Relaxed structures from a DFT study of the coincidence interface of Mo(110) with Ru(0001)

They can include metastable forms and reference structures, such as a clean host or a free molecule. Learned potentials proposed many of the starting structures, and made any amorphous part.

A periodic cell (Mo89Ru64), relaxed in r2SCAN with the first 31 atoms held:
153
Lattice="-5.4571 -7.7175 0 11.8238 -2.5725 0 -0.0549 -0.0776 21.9907" pbc="T T T"
Mo 2.323 -7.851 1.108
Mo -3.177 -7.839 1.074
Mo 5.046 -7.805 1.119
Mo 7.784 -7.841 1.082
Mo -0.359 -7.738 1.109
Mo 6.824 -5.354 1.087
Mo 1.372 -5.29 1.102
Mo -1.36 -5.247 1.108
Mo 4.095 -5.174 1.103
Mo 9.6 -5.237 1.119
Mo 0.573 -2.684 1.103
Mo 3.237 -2.653 1.105
Mo 5.942 -2.711 1.074
Mo 8.653 -2.667 1.082
Mo 11.318 -2.744 1.087
Ru -0.761 -8.306 20.759
Ru -5.352 -7.652 20.769
Ru 6.519 -7.525 20.813
Ru 1.785 -7.045 20.793
Ru 4.373 -6.08 20.797
Ru -0.421 -5.486 20.793
Ru 6.843 -4.699 20.769
Ru 9.372 -3.754 20.813
Ru 4.515 -3.251 20.808
Ru -0.373 -2.724 20.797
Ru 2.247 -1.647 20.808
Ru 4.053 -8.743 20.893
Ru -2.884 -6.585 20.858
Ru 9.047 -6.485 20.893
Ru 2.083 -4.284 20.929
Ru 7.027 -2.016 20.858
Mo 4.099 -9.152 3.334
Mo 6.827 -9.154 3.327
Mo 1.378 -9.144 3.323
Mo -2.264 -6.569 3.323
Mo 3.194 -6.564 3.338
Mo 5.92 -6.577 3.339
Mo 8.645 -6.578 3.334
Mo -0.437 -3.996 3.338
Mo 2.29 -3.991 3.345
Mo 5.017 -3.993 3.328
Mo 7.734 -4.007 3.327
Mo 10.466 -4.004 3.339
Mo 1.379 -1.421 3.328
Mo 4.112 -1.414 3.329
Mo 0.472 -6.562 3.356
Mo -3.189 -7.882 5.562
Mo -0.46 -7.881 5.563
Mo 2.267 -7.883 5.564
Mo 4.994 -7.883 5.565
Mo 7.723 -7.888 5.561
Mo -1.371 -5.31 5.564
Mo 1.359 -5.308 5.564
Mo 4.085 -5.306 5.567
Mo 6.812 -5.314 5.556
Mo 9.543 -5.312 5.565
Mo 0.452 -2.738 5.567
Mo 3.181 -2.732 5.568
Mo 5.905 -2.737 5.562
Mo 8.629 -2.741 5.561
Mo 11.36 -2.741 5.556
Mo 1.341 -9.194 7.792
Mo 4.068 -9.194 7.79
Mo 6.8 -9.2 7.803
Mo -2.299 -6.621 7.792
Mo 0.429 -6.623 7.794
Mo 3.159 -6.616 7.799
Mo 5.887 -6.628 7.797
Mo 8.616 -6.622 7.79
Mo 4.986 -4.05 7.796
Mo 10.429 -4.052 7.797
Mo -0.474 -4.047 7.799
Mo 2.256 -4.04 7.803
Mo 7.7 -4.048 7.803
Mo 1.336 -1.469 7.796
Mo 4.07 -1.474 7.801
Mo -3.207 -7.957 10.04
Mo -0.505 -7.944 10.037
Mo 2.223 -7.938 10.021
Mo 4.948 -7.929 10.009
Mo 7.696 -7.938 10.029
Mo -1.409 -5.37 10.021
Mo 1.323 -5.358 10.004
Mo 4.049 -5.352 10.027
Mo 6.788 -5.375 10.026
Mo 9.515 -5.371 10.009
Mo 0.421 -2.787 10.027
Mo 3.153 -2.771 10.047
Mo 5.841 -2.778 10.04
Mo 8.591 -2.782 10.029
Mo 11.31 -2.785 10.026
Mo 6.768 -9.257 12.232
Mo 0.357 -6.725 12.208
Mo 5.848 -6.75 12.238
Mo 3.089 -6.606 12.238
Mo -0.441 -4.109 12.238
Mo 4.958 -4.106 12.238
Mo 7.656 -4.097 12.232
Mo 10.327 -4.129 12.238
Mo 1.293 -1.514 12.238
Mo 4.035 -9.168 12.255
Mo -2.382 -6.731 12.257
Mo 8.651 -6.644 12.255
Mo 2.232 -4.073 12.258
Mo 6.721 -1.592 12.257
Ru 8.1 -7.766 14.44
Ru 1.167 -5.579 14.404
Ru 8.618 -2.344 14.44
Ru 3.855 -1.778 14.41
Ru 5.663 -8.823 14.533
Ru 0.865 -8.257 14.507
Ru -3.818 -7.857 14.454
Ru 3.464 -7.298 14.549
Ru -1.257 -6.757 14.507
Ru 5.909 -5.969 14.548
Ru 8.434 -4.994 14.533
Ru 3.668 -4.549 14.481
Ru -1.219 -3.987 14.549
Ru 6.139 -3.321 14.454
Ru 1.305 -2.878 14.481
Ru -0.781 -1.238 14.548
Ru 6.399 -10.239 16.626
Ru -0.707 -8.229 16.572
Ru 6.579 -7.523 16.621
Ru 1.831 -7.046 16.603
Ru -2.926 -6.57 16.619
Ru 4.325 -5.958 16.626
Ru -0.437 -5.443 16.603
Ru 6.854 -4.773 16.626
Ru 2.058 -4.32 16.623
Ru 9.354 -3.697 16.621
Ru 4.531 -3.205 16.56
Ru -0.242 -2.729 16.626
Ru 7.055 -2.051 16.619
Ru 2.284 -1.617 16.56
Ru 4.078 -8.723 16.658
Ru 9.057 -6.455 16.658
Ru 5.656 -8.828 18.714
Ru 0.881 -8.344 18.691
Ru -3.814 -7.89 18.656
Ru 8.151 -7.746 18.698
Ru 3.381 -7.269 18.718
Ru -1.344 -6.771 18.691
Ru 5.925 -6.074 18.706
Ru 1.155 -5.597 18.661
Ru 8.431 -5.003 18.714
Ru 3.638 -4.534 18.693
Ru -1.164 -4.055 18.718
Ru 6.107 -3.329 18.656
Ru 1.329 -2.901 18.693
Ru 8.62 -2.29 18.698
Ru 3.824 -1.822 18.674
Ru -0.885 -1.258 18.706

A periodic cell (Mo89Ru64), relaxed in r2SCAN with the first 31 atoms held:
153
Lattice="-5.4571 -7.7175 0 11.8238 -2.5725 0 -0.0549 -0.0776 21.9907" pbc="T T T"
Mo 2.322 -7.85 1.108
Mo -3.178 -7.838 1.074
Mo 5.045 -7.804 1.119
Mo 7.783 -7.84 1.082
Mo -0.36 -7.738 1.109
Mo 6.823 -5.354 1.087
Mo 1.371 -5.289 1.102
Mo -1.36 -5.247 1.108
Mo 4.094 -5.173 1.103
Mo 9.599 -5.236 1.119
Mo 0.573 -2.684 1.103
Mo 3.236 -2.652 1.105
Mo 5.941 -2.71 1.074
Mo 8.652 -2.667 1.082
Mo 11.317 -2.743 1.087
Ru -0.762 -8.306 20.759
Ru -5.353 -7.652 20.769
Ru 6.519 -7.525 20.813
Ru 1.784 -7.045 20.793
Ru 4.372 -6.079 20.797
Ru -0.421 -5.485 20.793
Ru 6.842 -4.699 20.769
Ru 9.371 -3.754 20.813
Ru 4.514 -3.25 20.808
Ru -0.374 -2.723 20.797
Ru 2.246 -1.646 20.808
Ru 4.052 -8.742 20.893
Ru -2.885 -6.584 20.858
Ru 9.046 -6.485 20.893
Ru 2.083 -4.283 20.929
Ru 7.026 -2.016 20.858
Mo 1.379 -9.122 3.323
Mo 4.101 -9.132 3.334
Mo 6.827 -9.13 3.325
Mo 5.921 -6.555 3.338
Mo 8.647 -6.557 3.332
Mo -2.265 -6.547 3.324
Mo 3.193 -6.541 3.34
Mo -0.435 -3.976 3.339
Mo 2.29 -3.969 3.344
Mo 5.019 -3.973 3.328
Mo 7.734 -3.984 3.326
Mo 10.467 -3.982 3.338
Mo 1.381 -1.398 3.328
Mo 4.113 -1.395 3.326
Mo 0.471 -6.541 3.355
Mo -3.187 -7.841 5.559
Mo -0.46 -7.836 5.562
Mo 2.271 -7.842 5.561
Mo 4.995 -7.842 5.564
Mo 7.725 -7.849 5.561
Mo -1.369 -5.266 5.566
Mo 1.362 -5.265 5.566
Mo 4.089 -5.265 5.564
Mo 6.815 -5.274 5.554
Mo 9.543 -5.269 5.558
Mo 0.453 -2.696 5.568
Mo 3.18 -2.688 5.564
Mo 5.904 -2.694 5.567
Mo 8.632 -2.7 5.559
Mo 11.365 -2.702 5.558
Mo 1.343 -9.134 7.794
Mo 4.071 -9.132 7.789
Mo 6.8 -9.137 7.793
Mo -2.291 -6.558 7.796
Mo 0.439 -6.559 7.796
Mo 3.156 -6.552 7.807
Mo 5.883 -6.562 7.793
Mo 8.615 -6.558 7.786
Mo -0.473 -3.983 7.794
Mo 2.26 -3.983 7.803
Mo 4.981 -3.986 7.791
Mo 7.706 -3.989 7.797
Mo 10.435 -3.989 7.794
Mo 1.343 -1.419 7.8
Mo 4.073 -1.411 7.805
Mo -3.219 -7.852 10.019
Mo 4.967 -7.861 10.004
Mo 7.697 -7.861 10.005
Mo -0.487 -7.836 10.009
Mo 2.244 -7.849 10.028
Mo -1.391 -5.264 10.033
Mo 4.055 -5.272 10.045
Mo 6.768 -5.282 10.018
Mo 9.521 -5.303 10.007
Mo 1.297 -5.247 10.034
Mo 3.147 -2.7 10.038
Mo 5.865 -2.698 10.031
Mo 8.601 -2.706 10.02
Mo 11.322 -2.721 10.015
Mo 0.414 -2.705 10.051
Mo 1.347 -9.19 12.248
Mo 6.777 -9.18 12.222
Mo 4.078 -9.116 12.25
Mo 5.885 -6.678 12.235
Mo -2.365 -6.529 12.242
Mo 0.372 -6.547 12.224
Mo 3.112 -6.506 12.238
Mo 8.617 -6.538 12.205
Mo 10.32 -4.096 12.224
Mo 7.669 -4.02 12.216
Mo 1.292 -1.468 12.244
Mo 4.105 -1.305 12.231
Mo 2.146 -4.016 12.283
Mo 4.925 -3.975 12.275
Ru 8.126 -7.763 14.412
Ru 1.204 -5.63 14.425
Ru -1.165 -4.066 14.407
Ru 8.638 -2.362 14.421
Ru 5.689 -8.865 14.528
Ru 0.844 -8.298 14.525
Ru -3.834 -7.855 14.475
Ru 3.44 -7.337 14.536
Ru -1.265 -6.822 14.505
Ru 8.462 -5.015 14.503
Ru 3.664 -4.601 14.496
Ru 6.194 -3.373 14.485
Ru 1.307 -2.898 14.489
Ru 3.816 -1.927 14.548
Ru -0.773 -1.291 14.541
Ru 5.911 -6.002 14.559
Ru -0.705 -8.264 16.608
Ru -5.423 -7.692 16.619
Ru 6.592 -7.544 16.614
Ru 1.829 -7.079 16.61
Ru -2.915 -6.592 16.607
Ru 4.326 -5.995 16.623
Ru -0.432 -5.462 16.563
Ru 6.871 -4.8 16.624
Ru 2.065 -4.336 16.636
Ru -2.702 -3.915 16.578
Ru 9.365 -3.715 16.621
Ru 4.572 -3.283 16.63
Ru -0.25 -2.78 16.597
Ru 7.064 -2.072 16.618
Ru 2.241 -1.632 16.617
Ru 4.089 -8.743 16.655
Ru 5.666 -8.841 18.709
Ru 0.887 -8.365 18.701
Ru -3.817 -7.884 18.668
Ru 3.387 -7.289 18.719
Ru -1.343 -6.778 18.687
Ru 5.934 -6.092 18.707
Ru 1.148 -5.617 18.656
Ru -3.657 -5.173 18.674
Ru 8.447 -5.032 18.694
Ru 3.638 -4.563 18.706
Ru -1.156 -4.075 18.714
Ru 6.133 -3.344 18.676
Ru 1.318 -2.921 18.698
Ru 8.631 -2.303 18.695
Ru 3.822 -1.844 18.68
Ru -0.881 -1.277 18.699

A periodic cell (Mo91Ru64), relaxed in r2SCAN with the first 31 atoms held:
155
Lattice="-5.4571 -7.7175 0 11.8238 -2.5725 0 -0.0549 -0.0776 21.9907" pbc="T T T"
Mo 2.322 -7.85 1.108
Mo -3.178 -7.838 1.074
Mo 5.045 -7.804 1.119
Mo 7.783 -7.84 1.082
Mo -0.36 -7.738 1.109
Mo 6.823 -5.354 1.087
Mo 1.371 -5.289 1.102
Mo -1.36 -5.247 1.108
Mo 4.094 -5.173 1.103
Mo 9.599 -5.236 1.119
Mo 0.573 -2.684 1.103
Mo 3.236 -2.652 1.105
Mo 5.941 -2.71 1.074
Mo 8.652 -2.667 1.082
Mo 11.317 -2.743 1.087
Ru -0.762 -8.306 20.759
Ru -5.353 -7.652 20.769
Ru 6.519 -7.525 20.813
Ru 1.784 -7.045 20.793
Ru 4.372 -6.079 20.797
Ru -0.421 -5.485 20.793
Ru 6.842 -4.699 20.769
Ru 9.371 -3.754 20.813
Ru 4.514 -3.25 20.808
Ru -0.374 -2.723 20.797
Ru 2.246 -1.646 20.808
Ru 4.052 -8.742 20.893
Ru -2.885 -6.584 20.858
Ru 9.046 -6.485 20.893
Ru 2.083 -4.283 20.929
Ru 7.026 -2.016 20.858
Mo 1.387 -9.123 3.305
Mo 4.114 -9.13 3.315
Mo 6.84 -9.131 3.306
Mo 5.932 -6.556 3.317
Mo 8.655 -6.556 3.313
Mo -2.257 -6.548 3.305
Mo 0.48 -6.541 3.335
Mo 3.203 -6.542 3.32
Mo -0.428 -3.976 3.32
Mo 2.301 -3.969 3.324
Mo 5.03 -3.973 3.305
Mo 7.744 -3.985 3.304
Mo 10.475 -3.98 3.317
Mo 1.387 -1.397 3.307
Mo 4.121 -1.393 3.306
Mo -3.172 -7.838 5.532
Mo -0.441 -7.837 5.528
Mo 2.29 -7.842 5.524
Mo 5.014 -7.841 5.532
Mo 7.74 -7.846 5.531
Mo -1.357 -5.268 5.529
Mo 1.377 -5.265 5.532
Mo 4.109 -5.265 5.528
Mo 6.833 -5.275 5.521
Mo 9.563 -5.269 5.527
Mo 0.467 -2.693 5.526
Mo 3.201 -2.688 5.524
Mo 5.924 -2.696 5.527
Mo 8.652 -2.698 5.522
Mo 11.381 -2.698 5.526
Mo 1.376 -9.137 7.733
Mo 4.1 -9.127 7.74
Mo 0.457 -6.561 7.736
Mo 3.187 -6.551 7.742
Mo 5.918 -6.565 7.749
Mo 8.642 -6.561 7.739
Mo -0.451 -3.99 7.745
Mo 2.276 -3.977 7.734
Mo 5.014 -3.985 7.725
Mo 7.737 -3.989 7.733
Mo 10.463 -3.984 7.738
Mo 1.368 -1.412 7.74
Mo 4.091 -1.407 7.742
Mo 6.827 -9.133 7.751
Mo -2.274 -6.555 7.753
Mo -0.449 -7.854 9.925
Mo 2.274 -7.85 9.948
Mo 1.354 -5.286 9.943
Mo 4.076 -5.258 9.927
Mo 6.829 -5.293 9.948
Mo 9.549 -5.258 9.927
Mo 0.454 -2.73 9.941
Mo 3.187 -2.686 9.948
Mo 5.908 -2.718 9.936
Mo 8.641 -2.684 9.948
Mo 7.731 -7.856 9.985
Mo -3.195 -7.84 9.987
Mo 5.005 -7.838 9.972
Mo -1.384 -5.253 9.972
Mo 11.364 -2.727 9.953
Mo 1.355 -9.103 12.2
Mo 4.096 -9.107 12.212
Mo 0.392 -6.579 12.172
Mo 3.147 -6.617 12.209
Mo 2.279 -4.19 12.201
Mo -0.399 -3.975 12.204
Mo 10.363 -4.007 12.19
Mo 7.652 -3.806 12.172
Mo -1.656 -8.272 12.316
Mo -4.924 -7.198 12.344
Mo 8.592 -6.179 12.272
Mo 5.335 -5.175 12.315
Mo 1.481 -1.778 12.251
Mo 6.287 -7.41 12.36
Mo -2.524 -5.984 12.371
Mo 4.599 -2.838 12.361
Ru 1.166 -5.625 14.428
Ru 8.641 -2.337 14.42
Ru 0.823 -8.308 14.535
Ru -3.764 -7.891 14.521
Ru 8.082 -7.715 14.494
Ru 8.399 -4.944 14.539
Ru 3.67 -4.55 14.46
Ru -1.229 -4.082 14.531
Ru 6.19 -3.399 14.459
Ru 1.325 -2.966 14.513
Ru -0.77 -1.284 14.541
Ru 5.627 -8.865 14.567
Ru 3.446 -7.33 14.554
Ru -1.27 -6.777 14.566
Ru 5.93 -6.108 14.643
Ru 3.79 -1.794 14.62
Ru -0.703 -8.24 16.649
Ru -5.416 -7.707 16.643
Ru 1.823 -7.077 16.594
Ru -2.927 -6.576 16.639
Ru 4.302 -5.979 16.629
Ru -0.424 -5.472 16.618
Ru 6.844 -4.799 16.639
Ru 2.069 -4.35 16.645
Ru 9.363 -3.706 16.618
Ru 4.553 -3.271 16.625
Ru -0.255 -2.766 16.624
Ru 7.049 -2.086 16.605
Ru 2.215 -1.653 16.65
Ru 4.066 -8.739 16.671
Ru 6.572 -7.587 16.682
Ru 9.049 -6.456 16.656
Ru 5.644 -8.854 18.729
Ru 0.887 -8.365 18.709
Ru -3.816 -7.889 18.69
Ru 8.153 -7.75 18.715
Ru 3.378 -7.281 18.725
Ru -1.346 -6.774 18.706
Ru 5.92 -6.089 18.718
Ru 1.159 -5.619 18.673
Ru 8.428 -5.003 18.716
Ru 3.635 -4.558 18.714
Ru -1.171 -4.066 18.724
Ru 6.122 -3.346 18.674
Ru 1.31 -2.935 18.721
Ru 8.616 -2.301 18.701
Ru 3.819 -1.844 18.683
Ru -0.889 -1.279 18.713

A periodic cell (Mo91Ru64), relaxed in r2SCAN with the first 31 atoms held:
155
Lattice="-5.4571 -7.7175 0 11.8238 -2.5725 0 -0.0549 -0.0776 21.9907" pbc="T T T"
Mo 2.322 -7.85 1.108
Mo -3.178 -7.838 1.074
Mo 5.045 -7.804 1.119
Mo 7.783 -7.84 1.082
Mo -0.36 -7.738 1.109
Mo 6.823 -5.354 1.087
Mo 1.371 -5.289 1.102
Mo -1.36 -5.247 1.108
Mo 4.094 -5.173 1.103
Mo 9.599 -5.236 1.119
Mo 0.573 -2.684 1.103
Mo 3.236 -2.652 1.105
Mo 5.941 -2.71 1.074
Mo 8.652 -2.667 1.082
Mo 11.317 -2.743 1.087
Ru -0.762 -8.306 20.759
Ru -5.353 -7.652 20.769
Ru 6.519 -7.525 20.813
Ru 1.784 -7.045 20.793
Ru 4.372 -6.079 20.797
Ru -0.421 -5.485 20.793
Ru 6.842 -4.699 20.769
Ru 9.371 -3.754 20.813
Ru 4.514 -3.25 20.808
Ru -0.374 -2.723 20.797
Ru 2.246 -1.646 20.808
Ru 4.052 -8.742 20.893
Ru -2.885 -6.584 20.858
Ru 9.046 -6.485 20.893
Ru 2.083 -4.283 20.929
Ru 7.026 -2.016 20.858
Mo 1.389 -9.11 3.303
Mo 4.114 -9.117 3.313
Mo 6.841 -9.117 3.306
Mo -2.255 -6.533 3.305
Mo 0.482 -6.528 3.333
Mo 3.204 -6.529 3.317
Mo 5.932 -6.542 3.317
Mo 8.655 -6.542 3.313
Mo -0.427 -3.965 3.318
Mo 2.3 -3.959 3.324
Mo 5.03 -3.96 3.308
Mo 7.748 -3.974 3.306
Mo 10.479 -3.969 3.319
Mo 1.389 -1.385 3.308
Mo 4.121 -1.381 3.307
Mo -3.167 -7.814 5.53
Mo -0.436 -7.813 5.524
Mo 2.297 -7.816 5.525
Mo 5.02 -7.816 5.531
Mo 7.744 -7.817 5.527
Mo -1.351 -5.24 5.527
Mo 1.383 -5.243 5.532
Mo 4.11 -5.243 5.531
Mo 6.832 -5.249 5.523
Mo 9.565 -5.245 5.53
Mo 0.474 -2.669 5.531
Mo 3.202 -2.664 5.525
Mo 5.927 -2.67 5.525
Mo 8.653 -2.674 5.52
Mo 11.385 -2.676 5.521
Mo 1.385 -9.096 7.732
Mo 4.113 -9.101 7.733
Mo 6.835 -9.096 7.742
Mo -2.269 -6.522 7.738
Mo 0.462 -6.519 7.734
Mo 3.192 -6.524 7.74
Mo 5.92 -6.525 7.748
Mo 8.651 -6.522 7.736
Mo -0.437 -3.951 7.741
Mo 7.731 -3.953 7.737
Mo 10.466 -3.951 7.736
Mo 2.286 -3.949 7.749
Mo 5.006 -3.947 7.737
Mo 1.374 -1.378 7.742
Mo 4.104 -1.376 7.741
Mo -0.453 -7.798 9.912
Mo 2.287 -7.8 9.931
Mo 9.564 -5.235 9.935
Mo 0.482 -2.651 9.949
Mo 8.638 -2.659 9.94
Mo 5.922 -2.648 9.94
Mo -3.204 -7.808 9.959
Mo 5.038 -7.805 9.96
Mo 7.742 -7.799 9.964
Mo -1.357 -5.222 9.951
Mo 1.365 -5.236 9.975
Mo 4.076 -5.224 9.964
Mo 6.801 -5.231 9.953
Mo 11.357 -2.672 9.955
Mo 3.205 -2.637 9.97
Mo 1.363 -9.127 12.177
Mo 3.987 -9.04 12.193
Mo 10.355 -3.961 12.186
Mo 5.134 -3.858 12.235
Mo 7.763 -3.941 12.158
Mo 1.361 -1.405 12.244
Mo 4.149 -1.257 12.178
Mo 6.56 -9.202 12.256
Mo -2.763 -6.529 12.269
Mo -0.309 -6.493 12.306
Mo 4.584 -6.404 12.327
Mo 0.087 -3.909 12.273
Mo 2.573 -3.9 12.266
Mo 2.158 -6.55 12.371
Mo 7.026 -6.599 12.353
Mo -2.354 -3.908 12.36
Ru 8.615 -2.352 14.401
Ru 0.844 -8.309 14.501
Ru -3.865 -7.885 14.511
Ru 1.11 -5.568 14.519
Ru -3.639 -5.205 14.474
Ru 8.398 -5.018 14.481
Ru 3.681 -4.631 14.505
Ru 6.224 -3.39 14.491
Ru 1.307 -2.898 14.531
Ru 3.779 -1.947 14.502
Ru -0.792 -1.326 14.55
Ru 5.643 -8.833 14.565
Ru 3.422 -7.358 14.561
Ru -1.391 -6.816 14.589
Ru 5.907 -6.097 14.618
Ru -1.102 -4.109 14.623
Ru 6.369 -10.277 16.624
Ru -0.715 -8.28 16.6
Ru 6.591 -7.57 16.646
Ru 1.804 -7.082 16.624
Ru 6.846 -4.809 16.623
Ru 2.064 -4.341 16.638
Ru 9.337 -3.732 16.607
Ru 4.555 -3.285 16.609
Ru 7.049 -2.072 16.609
Ru 2.24 -1.631 16.636
Ru 4.061 -8.753 16.66
Ru -2.965 -6.601 16.67
Ru 4.296 -6.015 16.657
Ru -0.45 -5.525 16.664
Ru -2.752 -3.899 16.654
Ru -0.247 -2.761 16.662
Ru 5.649 -8.848 18.724
Ru 0.874 -8.369 18.707
Ru -3.835 -7.899 18.688
Ru 8.152 -7.753 18.712
Ru 3.374 -7.299 18.724
Ru -1.363 -6.804 18.718
Ru 5.921 -6.093 18.713
Ru 1.155 -5.615 18.687
Ru 8.425 -5.019 18.709
Ru 3.638 -4.566 18.718
Ru -1.169 -4.074 18.728
Ru 10.919 -3.848 18.717
Ru 6.124 -3.348 18.674
Ru 1.323 -2.927 18.716
Ru 8.621 -2.312 18.697
Ru 3.825 -1.849 18.68

A slab (Mo90Ru64), relaxed in r2SCAN with the first 31 atoms held:
154
Lattice="-5.4571 -7.7175 0 11.8238 -2.5725 0 0 0 32.8524" pbc="T T F"
Ru -0.762 -8.306 12.86
Ru -5.352 -7.652 12.87
Ru 6.519 -7.525 12.913
Ru 1.784 -7.045 12.894
Ru 4.373 -6.079 12.898
Ru -0.421 -5.485 12.894
Ru 6.842 -4.699 12.87
Ru 9.372 -3.754 12.913
Ru 4.514 -3.25 12.909
Ru -0.374 -2.723 12.898
Ru 2.246 -1.647 12.909
Ru 4.053 -8.742 12.994
Ru -2.884 -6.584 12.958
Ru 9.046 -6.485 12.994
Ru 2.083 -4.283 13.03
Ru 7.026 -2.016 12.958
Mo -3.232 -7.916 15.165
Mo 2.267 -7.928 15.2
Mo 4.99 -7.882 15.211
Mo 7.729 -7.918 15.174
Mo -0.415 -7.815 15.2
Mo 1.317 -5.367 15.194
Mo 6.768 -5.432 15.179
Mo -1.415 -5.324 15.2
Mo 4.039 -5.251 15.194
Mo 9.545 -5.314 15.211
Mo 0.518 -2.761 15.194
Mo 5.887 -2.788 15.165
Mo 11.262 -2.821 15.179
Mo 3.181 -2.73 15.197
Mo 8.598 -2.745 15.174
Ru 5.664 -8.868 6.677
Ru 0.881 -8.38 6.675
Ru -3.888 -7.895 6.67
Ru 8.156 -7.738 6.667
Ru 3.386 -7.261 6.675
Ru -1.379 -6.782 6.675
Ru 5.892 -6.131 6.683
Ru 1.12 -5.645 6.673
Ru 8.39 -5.008 6.677
Ru 3.619 -4.538 6.666
Ru -1.159 -4.047 6.675
Ru 10.895 -3.881 6.683
Ru 6.126 -3.399 6.67
Ru 1.331 -2.92 6.666
Ru 8.625 -2.281 6.667
Ru 3.841 -1.797 6.665
Ru 4.067 -8.707 8.709
Ru -0.706 -8.227 8.682
Ru 6.581 -7.568 8.701
Ru 1.801 -7.083 8.689
Ru -2.964 -6.594 8.695
Ru 4.3 -5.973 8.693
Ru -0.463 -5.482 8.689
Ru 6.814 -4.827 8.684
Ru 2.039 -4.346 8.696
Ru -2.749 -3.888 8.709
Ru 9.311 -3.71 8.701
Ru 4.528 -3.246 8.684
Ru -0.25 -2.756 8.693
Ru 11.817 -2.577 8.684
Ru 7.044 -2.094 8.695
Ru 2.246 -1.632 8.684
Ru 5.651 -8.85 10.802
Ru 0.876 -8.366 10.8
Ru -3.839 -7.894 10.77
Ru 8.149 -7.748 10.796
Ru 3.375 -7.273 10.808
Ru -1.364 -6.782 10.8
Ru 5.91 -6.1 10.797
Ru 1.142 -5.614 10.774
Ru 8.412 -5.014 10.802
Ru 3.626 -4.551 10.805
Ru -1.166 -4.062 10.808
Ru 6.11 -3.353 10.77
Ru 1.316 -2.917 10.805
Ru 8.618 -2.292 10.796
Ru 3.82 -1.827 10.764
Ru -0.905 -1.281 10.797
Mo 4.066 -9.201 17.42
Mo 6.792 -9.203 17.412
Mo -2.302 -6.621 17.41
Mo 0.433 -6.617 17.441
Mo 3.156 -6.615 17.425
Mo 5.885 -6.626 17.422
Mo 8.61 -6.626 17.42
Mo 7.699 -4.056 17.412
Mo 10.43 -4.052 17.422
Mo -0.473 -4.049 17.425
Mo 2.252 -4.044 17.429
Mo 4.982 -4.046 17.414
Mo 1.34 -1.47 17.414
Mo 4.074 -1.467 17.413
Mo 6.798 -1.48 17.41
Mo -3.209 -7.908 19.642
Mo -0.479 -7.907 19.637
Mo 2.252 -7.911 19.641
Mo 4.977 -7.908 19.642
Mo 7.705 -7.912 19.638
Mo -1.394 -5.333 19.641
Mo 1.338 -5.336 19.647
Mo 4.068 -5.333 19.64
Mo 6.794 -5.339 19.636
Mo 9.525 -5.335 19.642
Mo 0.431 -2.762 19.64
Mo 3.161 -2.759 19.64
Mo 5.887 -2.764 19.642
Mo 8.612 -2.765 19.638
Mo 11.341 -2.766 19.636
Mo 4.068 -9.196 21.872
Mo 6.796 -9.194 21.873
Mo -2.299 -6.624 21.871
Mo 0.429 -6.622 21.872
Mo 3.158 -6.623 21.876
Mo 5.885 -6.622 21.872
Mo 8.613 -6.621 21.872
Mo 10.434 -4.051 21.872
Mo -0.481 -4.05 21.876
Mo 2.248 -4.049 21.873
Mo 4.979 -4.05 21.872
Mo 7.706 -4.05 21.873
Mo 1.338 -1.475 21.872
Mo 4.067 -1.478 21.876
Mo 6.794 -1.477 21.871
Mo -3.209 -7.908 24.116
Mo -0.481 -7.91 24.115
Mo 2.248 -7.909 24.115
Mo 4.976 -7.91 24.115
Mo 7.705 -7.909 24.114
Mo -1.391 -5.336 24.115
Mo 1.339 -5.335 24.116
Mo 4.067 -5.336 24.116
Mo 6.797 -5.336 24.116
Mo 9.523 -5.337 24.115
Mo 0.429 -2.764 24.116
Mo 3.157 -2.764 24.113
Mo 5.887 -2.763 24.116
Mo 8.615 -2.763 24.114
Mo 11.343 -2.763 24.116
Mo 1.338 -9.195 26.236
Mo 4.069 -9.193 26.238
Mo 6.795 -9.194 26.237
Mo -2.3 -6.622 26.236
Mo 0.428 -6.623 26.239
Mo 3.157 -6.623 26.236
Mo 5.888 -6.622 26.238
Mo 8.616 -6.62 26.238
Mo -0.481 -4.05 26.236
Mo 2.246 -4.053 26.239
Mo 7.707 -4.05 26.237
Mo 4.975 -4.05 26.237
Mo 10.434 -4.048 26.238
Mo 1.339 -1.479 26.237
Mo 4.067 -1.478 26.236
